Relaxed structures: amorphous Zr81Hf14Si5 oxynitride with 35% N

A learned potential made each cell by melting and quenching, and DFT then relaxed it at 0 K.

A cell of the glass, with its volume free (Hf5N22O41Si2Zr30), relaxed in r2SCAN+rVV10:
100
Lattice="10.9328 0 0 0 10.9328 0 0 0 10.9328" pbc="T T T"
O 7.288 8.231 0.039
N 1.627 3.723 0.127
O 4.585 1.002 0.328
Hf 3.292 7.9 0.28
Zr 5.969 5.531 0.352
Zr 6.325 1.966 0.638
O 6.943 10.735 0.616
Zr 9.509 7.677 0.781
N 9.965 9.893 0.756
O 8.253 6.021 0.881
O 4.423 9.431 0.962
N 1.844 0.61 1.078
N 7.138 3.806 1.345
N 10.144 3.935 1.302
Zr 1.034 5.553 1.308
Si 8.639 4.593 1.639
Zr 1.049 2.399 1.92
O 5.509 7.062 1.9
Zr 6.429 8.957 1.902
N 2.524 7.032 2.043
Zr 3.732 0.381 2.106
N 10.658 6.928 2.448
O 8.289 8.798 2.621
O 5.492 1.959 2.67
Zr 9.562 10.422 2.716
O 4.33 4.531 2.753
O 1.433 4.196 2.945
N 8.286 1.014 3.016
N 2.614 1.722 3.271
Zr 6.339 3.832 3.286
O 8.417 4.88 3.255
N 5.378 10.202 3.288
O 10.825 1.494 3.39
Zr 4.26 6.505 3.423
Hf 1.319 8.158 3.4
O 2.734 9.978 3.551
O 0.216 9.83 3.848
Zr 6.601 0.746 4.09
Zr 3.062 3.566 4.149
Zr 10.061 5.858 4.217
O 5.863 5.439 4.443
Zr 1.502 0.532 4.609
O 3.012 7.736 4.565
O 5.599 7.863 4.614
N 7.243 2.781 4.833
Zr 9.302 2.018 4.861
O 0.572 7.147 4.946
Zr 4.309 9.466 4.984
O 8.703 6.852 5.193
O 10.024 4.031 5.321
O 4.785 3.151 5.358
N 2.551 5.082 5.368
O 8.124 0.277 5.542
Hf 6.849 6.634 5.676
O 2.295 2.278 5.845
O 10.835 0.948 5.881
O 5.522 0.064 5.958
Si 6.251 3.29 6.096
O 2.837 10.599 6.139
Zr 2.124 6.857 6.329
O 6.871 4.691 6.794
O 3.728 8.088 6.919
Zr 3.998 1.404 7.015
O 8.829 2.354 7.053
Zr 1.919 3.984 7.09
O 0.392 5.659 7.238
Zr 7.318 0.578 7.344
Hf 9.617 4.395 7.345
O 6.332 7.564 7.343
N 6.033 2.294 7.453
O 1.151 8.252 7.602
Zr 10.648 1.192 7.885
O 8.987 6.418 8.029
N 2.995 5.51 8.118
N 0.21 3.243 8.156
Zr 2.766 9.519 8.204
O 9.099 10.876 8.196
O 3.21 2.856 8.256
Zr 4.607 6.751 8.518
O 1.231 0.04 8.589
N 4.119 0.151 8.565
Zr 10.791 7.188 8.727
O 6.954 9.926 8.839
Zr 6.819 3.643 8.918
Zr 7.578 7.655 8.97
O 8.798 4.036 9.255
N 6.487 5.877 9.363
N 4.295 8.534 9.436
O 9.434 8.54 9.534
O 7.346 1.622 9.776
Zr 3.33 4.121 9.918
Zr 5.245 10.277 10.019
N 10.227 1.296 10.197
Zr 10.533 3.333 10.227
O 1.804 8.89 10.232
Hf 8.598 10.709 10.199
N 5.354 3.568 10.392
N 3.996 6.022 10.602
N 0.054 6.483 10.628
Zr 0.769 10.669 10.655

A cell of the glass, with its volume free (Hf5N22O41Si2Zr30), relaxed in r2SCAN+rVV10:
100
Lattice="10.8367 0 0 0 10.8367 0 0 0 10.8367" pbc="T T T"
N 9.895 6.43 0.117
O 10.636 9.449 0.472
O 7.086 6.344 0.643
O 5.151 8.466 0.619
N 3.732 5.975 1.047
O 9.646 3.64 1.112
Zr 7.629 4.286 1.101
O 1.497 4.498 1.149
O 1.76 7.692 1.231
O 6.924 2.391 1.264
N 1.361 0.792 1.448
Zr 8.867 7.64 1.439
O 5.021 0.616 1.615
O 3.797 3.001 1.778
Zr 5.444 6.701 1.797
Hf 10.59 2.059 2.134
Zr 1.004 9.354 2.163
O 5.785 4.717 2.347
Zr 3.156 1.047 2.437
Hf 5.538 9.616 2.416
O 3.245 9.804 2.522
Zr 2.152 5.978 2.557
O 7.148 8.165 2.615
O 8.375 5.857 2.722
O 7.268 10.648 2.661
Si 4.487 3.873 2.964
N 10.066 8.515 3.032
Zr 6.894 1.718 3.289
N 9.733 0.78 3.382
O 4.777 7.875 3.404
O 8.271 3.157 3.459
O 0.331 5.924 3.498
N 0.144 3.16 3.819
N 3.353 4.7 3.915
O 2.088 7.686 3.948
Zr 8.775 9.943 3.948
O 5.331 2.918 4.048
Zr 9.555 4.755 3.957
O 1.389 10.186 4.144
O 5.057 10.494 4.243
O 2.89 1.638 4.252
Zr 7.449 7.046 4.457
Zr 3.326 9.202 4.574
Hf 0.201 7.604 4.845
Zr 1.735 3.02 5.112
N 7.603 0.93 5.167
Zr 9.426 1.981 5.293
N 9.281 6.547 5.31
N 7.336 8.818 5.487
N 6.215 5.95 5.558
Zr 4.9 4.409 5.706
N 10.208 9.477 5.729
Si 0.766 10.508 5.672
O 8.927 3.945 5.898
N 0.572 1.332 6.05
Zr 6.21 10.563 6.065
O 4.517 8.958 6.321
O 2.093 9.769 6.386
O 1.006 6.646 6.537
O 3.25 3.493 6.748
N 0.792 4.035 6.75
O 3.864 5.965 6.703
O 4.621 0.593 7.041
Zr 10.081 5.445 7
Zr 5.408 7.274 6.989
O 5.876 3.37 7.141
Zr 8.752 8.69 7.206
O 9.179 1.802 7.533
Zr 2.225 5.341 7.718
O 7.319 10.125 7.923
Zr 3.963 2.145 8.097
Zr 0.372 2.378 8.077
Zr 7.705 3.38 8.141
Zr 3.302 9.933 8.144
N 9.634 7.15 8.217
N 6.907 7.471 8.324
N 2.164 1.024 8.609
O 9.96 9.777 8.646
N 9.663 4.369 8.733
O 4.38 8.195 8.822
O 7.111 1.792 9.122
Zr 8.718 0.475 9.269
O 1.67 3.791 9.326
O 3.665 5.594 9.312
O 1.331 6.43 9.435
N 1.944 9.125 9.546
O 4.838 10.695 9.541
Hf 8.127 6.339 9.57
Zr 0.006 8.054 9.679
Zr 6.287 9.071 9.684
N 4.474 2.733 9.95
N 7.339 4.401 9.913
N 10.38 1.525 9.973
Zr 1.055 0.192 10.237
Zr 3.107 7.39 10.313
Zr 10.814 4.652 10.502
O 8.123 8.33 10.488
O 7.283 10.669 10.633
Hf 5.81 1.356 10.678
Zr 3.26 4.165 10.74

A cell of the glass, with its volume free (Hf5N22O41Si2Zr30), relaxed in r2SCAN+rVV10:
100
Lattice="10.9386 0 0 0 10.9386 0 0 0 10.9386" pbc="T T T"
Zr 0.971 3.422 0.27
Si 9.37 7.669 0.433
N 6.786 0.799 0.539
O 0.087 7.766 0.681
N 10.11 2.477 0.776
Hf 6.353 6.072 0.869
O 8.757 9.17 0.915
O 2.29 10.093 0.978
N 4.334 2.091 1.055
N 6.064 8.16 1.231
O 10.72 0.018 1.266
O 7.651 4.43 1.338
N 1.829 5.235 1.279
Zr 4.055 8.744 1.256
N 8.529 6.773 1.594
O 4.807 5.21 1.665
Zr 2.861 0.971 1.945
N 1.639 2.605 2.067
Zr 0.579 9.341 2.165
Zr 5.879 1.268 2.295
O 2.029 7.725 2.519
Zr 3.512 3.985 2.581
O 4.478 10.469 2.594
Zr 10.686 1.858 2.716
Si 1.497 6.149 2.673
Zr 8.173 8.405 2.91
Zr 8.923 5.217 2.977
O 10.891 6.052 3.272
O 1.351 10.866 3.434
O 6.998 10.854 3.421
N 9.432 3.315 3.725
N 10.172 8.826 3.73
O 9.496 0.573 3.764
N 3.704 1.964 3.763
O 6.5 2.613 3.772
O 2.338 5.3 3.8
O 6.477 8.401 3.944
O 4.565 4.519 4.353
N 8.399 6.645 4.383
Zr 5.395 9.989 4.539
Zr 7.928 1.469 4.68
O 0.716 2.163 4.763
Hf 2.327 0.943 5.016
Zr 10.439 7.128 5.198
O 4.696 7.18 5.189
Zr 10.341 10.343 5.245
Zr 4.869 2.834 5.365
N 3.472 10.141 5.433
O 5.818 0.859 5.614
Zr 10.362 3.412 5.632
Zr 3.38 5.868 5.588
O 1.743 7.156 5.575
Zr 6.682 7.361 5.72
O 8.483 10.574 5.959
N 8.868 2.288 6.33
O 10.387 5.416 6.342
O 1.077 10.87 6.338
N 10.771 8.673 6.53
Zr 2.099 8.992 6.481
N 5.904 9.248 6.535
O 3.381 1.711 6.597
O 3.562 4.175 6.795
O 6.462 5.861 7.037
O 6.007 3.243 7.1
O 8.293 7.924 7.186
Zr 4.584 10.928 7.246
O 0.664 3.357 7.45
Hf 7.532 9.923 7.625
O 3.923 6.492 7.818
Hf 7.787 2.736 7.973
N 3.266 9.394 8.129
O 6.426 0.589 8.344
Zr 5.055 4.764 8.279
Zr 2.463 2.743 8.365
Zr 10.794 5.003 8.413
N 8.672 4.548 8.571
Zr 7.707 6.461 8.627
Hf 10.31 8.589 8.552
O 0.664 6.918 8.711
O 3.747 0.995 8.925
Zr 4.601 7.948 9.085
O 6.616 8.689 9.132
O 9.048 10.168 9.055
O 9.031 1.921 9.389
O 4.072 3.42 9.409
O 1.725 4.568 9.472
O 0.635 9.846 9.516
O 6.695 3.168 9.775
N 6.002 6.067 9.783
N 9.136 7.351 9.768
Zr 2.593 10.484 9.836
N 1.353 1.612 9.926
Zr 5.352 1.706 10.186
Zr 10.371 0.667 10.287
O 10.402 4.797 10.528
Zr 1.612 6.502 10.566
N 3.276 7.573 10.617
N 4.64 9.963 10.589
Zr 8.676 3.591 10.705
Zr 6.785 9.71 10.925

A cell of the glass, with its volume free (Hf6N22O41SiZr30), relaxed in r2SCAN+rVV10:
100
Lattice="11.0868 0 0 0 11.0868 0 0 0 11.0868" pbc="T T T"
O 0.693 7.401 0.041
O 8.786 8.333 0.154
N 3.196 10.411 0.199
O 6.997 6.4 0.471
N 0.753 1.538 0.602
N 10.39 4.589 0.694
Zr 4.956 6.042 0.78
O 6.291 9.357 0.768
O 2.641 3.526 0.95
Zr 2.876 1.275 0.996
Hf 8.392 4.959 1.002
Zr 6.338 2.341 1.234
O 8.777 10.726 1.178
Zr 4.319 9.181 1.434
Zr 0.63 3.235 1.614
O 5.416 4.165 1.578
Zr 1.509 6.666 1.768
Zr 7.669 8.027 1.792
N 4.613 1.732 2.219
O 8.001 3.436 2.2
N 3.354 5.765 2.239
O 5.532 7.507 2.438
N 2.504 8.277 2.506
Si 8.207 11.071 2.599
O 8.22 6.118 2.716
O 7.205 1.232 2.757
Zr 3.734 3.848 2.912
N 2.202 2.007 3.095
N 0.316 5.703 3.23
O 9.345 8.269 3.184
O 7.351 9.768 3.151
O 10.675 2.726 3.331
N 4.277 9.961 3.571
O 0.494 10.182 3.741
O 9.305 0.459 3.779
Zr 4.143 6.948 3.837
Zr 8.62 2.627 3.928
Zr 4.085 0.953 4.086
Hf 9.728 6.464 4.091
Zr 0.69 1.128 4.205
Zr 2.273 9.349 4.196
N 4.968 5.167 4.383
O 2.473 4.563 4.616
Zr 9.843 9.559 4.763
Hf 6.131 9.733 4.755
Hf 0.478 4.171 4.881
N 9.281 4.364 4.928
O 6.94 2.915 5.037
O 2.425 0.192 5.252
O 5.701 0.478 5.334
Zr 6.809 4.943 5.258
O 2.709 7.721 5.277
O 10.893 7.921 5.382
O 4.05 2.548 5.491
O 5.674 8.003 5.612
N 0.792 2.344 5.821
N 7.936 9.633 5.881
N 8.24 6.522 5.998
Zr 3.723 4.598 6.253
O 10.457 10.76 6.307
N 0.353 5.325 6.585
Zr 5.824 2.132 6.787
Zr 1.289 7.106 6.759
N 5.705 4.488 6.9
Zr 2.333 1.566 6.953
Hf 9.419 5.212 7.049
Zr 7.353 7.983 7.091
O 7.646 1.282 7.323
O 3.15 6.237 7.439
Hf 8.848 10.733 7.439
O 4.291 0.876 7.575
O 3.044 3.348 7.793
O 8.198 3.901 7.89
O 6.168 6.93 8.453
O 0.816 7.91 8.477
N 8.61 8.943 8.539
O 1.566 0.923 8.652
N 3.395 9.123 8.724
O 5.994 2.757 8.772
Zr 6.487 4.804 8.878
Zr 4.222 7.233 8.923
N 9.612 6.059 8.981
Zr 8.063 2.179 9.245
O 6.152 10.223 9.159
Zr 4.33 10.907 9.291
N 9.091 0.387 9.404
O 10.188 2.744 9.368
Zr 10.094 7.97 9.655
Zr 3.321 3.675 9.811
Zr 10.826 4.597 9.809
O 1.677 4.744 9.807
Zr 0.006 0.803 9.923
N 4.693 5.172 9.924
O 0.189 9.875 10.142
Zr 1.993 8.897 10.266
O 3.913 1.782 10.385
Zr 7.753 10.146 10.442
O 7.533 3.844 10.602
O 6.984 1.166 10.834
N 3.746 7.597 11.034

A cell of the glass, with its volume free (Hf5N22O41Si2Zr30), relaxed in r2SCAN+rVV10:
100
Lattice="10.8406 0 0 0 10.8406 0 0 0 10.8406" pbc="T T T"
O 5.469 0.491 0.048
N 0.86 3.685 0.101
O 1.995 7.364 0.086
Hf 6.43 8.106 0.307
O 0.807 9.703 0.335
O 3.873 2.511 0.592
O 7.223 2.452 0.858
O 4.526 8.665 0.853
O 3.109 0.028 1.107
Si 4.383 1.065 1.097
Zr 10.214 4.551 1.144
Zr 3.58 6.816 1.074
O 9.795 0.421 1.339
Zr 0.215 7.95 1.279
Hf 6.908 4.402 1.352
Zr 7.352 0.502 1.453
Zr 2.446 3.802 1.544
O 7.087 6.499 1.661
Zr 1.101 0.595 1.798
N 6.785 9.301 1.979
O 9.465 8.641 2.378
N 5.238 0.915 2.539
O 8.63 4.015 2.532
O 3.371 5.306 2.566
O 0.701 4.167 2.733
Zr 4.799 9.583 2.667
O 2.457 2.128 2.823
O 5.654 4.026 2.853
N 0.866 6.87 2.905
N 1.061 9.766 2.958
O 8.094 0.895 3.28
Zr 7.769 7.807 3.26
N 3.757 7.856 3.319
O 0.034 1.331 3.514
Zr 9.855 10.325 3.756
Zr 4.801 2.388 4.032
Zr 4.68 5.762 4.112
Zr 1.882 8.336 4.119
Zr 8.553 2.734 4.27
Zr 0.227 5.491 4.318
O 8.14 9.385 4.546
N 6.34 6.911 4.61
O 5.617 9.7 4.553
Zr 1.263 2.474 4.696
N 9.261 6.775 4.681
O 10.256 3.583 4.913
O 3.306 1.601 5.224
N 6.428 1.956 5.195
O 1.816 4.436 5.264
N 4.619 4.097 5.423
O 7.693 4.234 5.448
O 9.106 1.025 5.469
Zr 7.099 10.839 5.54
N 10.597 9.376 5.635
O 0.827 7.045 5.74
O 3.769 6.629 5.828
Si 10.1 7.755 5.859
Zr 4.955 8.355 5.957
N 2.868 9.312 5.95
Zr 7.716 6.198 6.059
N 1.025 1.523 6.568
Zr 6.214 3.448 6.661
Zr 2.822 0.447 6.809
Hf 3.05 4.923 6.8
O 5.473 10.28 6.93
Hf 10.271 0.287 7.008
N 9.332 7.226 7.34
N 6.368 7.405 7.327
O 8.183 10.325 7.294
Zr 1.767 8.378 7.391
O 4.833 4.673 7.93
O 7.587 4.878 7.939
O 2.155 6.392 8.008
Zr 7.959 8.64 8.335
N 0.918 10.09 8.308
N 6.222 2.195 8.417
N 2.488 3.677 8.406
O 10.745 4.543 8.556
N 9.723 1.607 8.7
O 3.269 8.853 8.687
Zr 5.564 0.249 8.809
N 3.575 0.898 8.788
Hf 6.036 5.982 8.89
Zr 0.733 2.631 8.985
Zr 9.31 5.787 9.115
Zr 4.19 3.321 9.509
O 6.403 9.283 9.526
Zr 7.879 2.48 9.669
Zr 1.584 5.519 9.768
O 7.645 6.928 9.791
O 9.317 8.984 9.797
Zr 2.4 10.194 9.858
Zr 10.034 10.797 10.184
O 7.968 0.524 10.267
O 6.075 4.298 10.288
O 1.082 1.133 10.42
O 5.086 6.744 10.448
O 8.709 4.242 10.55
N 3.279 4.945 10.773
N 10.466 6.271 10.837

A cell of the glass, with its volume free (Hf5N22O41Si2Zr30), relaxed in r2SCAN+rVV10:
100
Lattice="10.7737 0 0 0 10.7737 0 0 0 10.7737" pbc="T T T"
N 6.253 0.265 0.14
Si 7.211 1.698 0.151
Zr 9.906 2.763 0.217
Hf 1.55 6.394 0.234
O 1.343 2.665 0.31
Zr 8.43 6.962 0.338
O 3.581 10.466 0.269
O 6.85 5.53 0.37
Zr 4.905 6.759 0.476
N 8.748 1.062 0.647
O 6.614 8.061 0.606
O 3.143 5.428 1.124
O 0.719 8.166 1.1
N 0.734 0.139 1.36
Zr 4.659 1.122 1.415
O 6.489 2.577 1.423
O 8.839 4.279 1.376
Zr 2.362 9.329 1.495
O 9.18 9.431 1.579
N 3.534 2.8 1.696
Zr 7.099 9.729 1.721
O 4.171 8.207 1.842
O 0.677 5.721 2.049
Zr 1.683 1.953 2.294
N 10.423 2.516 2.336
Zr 6.946 4.442 2.295
O 5.339 5.881 2.33
O 8.879 6.942 2.419
Hf 9.776 0.511 2.546
O 5.689 0.091 2.825
O 2.941 0.289 2.819
Zr 3.747 4.439 2.873
Zr 0.166 7.533 2.947
Zr 10.144 4.447 2.996
O 6.469 8.459 3.318
N 2.016 8.495 3.504
O 1.917 3.651 3.594
O 8.1 10.579 3.583
Zr 4.374 7.494 3.704
O 5.503 3.831 3.804
N 8.147 4.972 4.061
O 3.331 5.812 4.321
N -0.001 0.481 4.429
Zr 7.858 7.304 4.358
O 0.228 5.938 4.542
O 9.835 8.399 4.568
O 10.286 3.309 4.797
Zr 2.608 10.078 4.776
Zr 6.015 10.375 4.765
O 5.916 6.573 4.969
N 4.394 8.96 5.185
O 4.148 0.762 5.306
Si 0.087 1.857 5.384
Zr 1.821 4.446 5.508
Zr 9.057 10.289 5.545
Hf 5.629 4.666 5.779
N 7.356 8.76 5.838
O 7.388 0.682 5.892
Zr 8.994 4.617 5.922
N 1.572 2.206 6.107
Zr 0.313 7.416 6.097
O 1.497 9.182 6.287
N 3.763 3.996 6.527
O 1.986 6.219 6.547
N 9.136 6.562 6.616
O 9.745 1.668 6.675
N 7.247 3.834 6.848
Hf 5.454 7.907 6.763
O 0.178 4.444 6.926
Hf 3.59 1.824 6.977
O 9.568 9.576 7.326
N 5.632 5.933 7.456
Zr 7.396 1.951 7.58
N 5.492 1.382 7.785
O 3.717 7.725 7.826
Zr 8.221 8.224 7.925
Zr 0.371 2.628 8.042
Zr 3.497 5.666 8
O 0.472 7.565 8.166
Zr 2.14 8.87 8.235
N 3.111 10.75 8.2
N 6.251 9.028 8.317
O 2.328 2.544 8.647
Zr 10.375 5.652 8.659
Zr 6.663 4.788 9.054
O 8.17 6.281 9.078
Zr 5.134 10.622 9.092
N 9.906 3.763 9.175
N 1.825 5.18 9.368
O 10.762 1.124 9.46
N 7.376 2.719 9.587
N 4.694 5.018 9.763
Zr 2.16 0.822 9.915
O 8.895 8.662 9.883
O 1.247 9.682 9.853
O 4.09 1.869 10.193
Zr 3.183 3.706 10.449
O 3.021 7.699 10.434
O 10.299 6.306 10.572
Zr 10.154 10.115 10.575
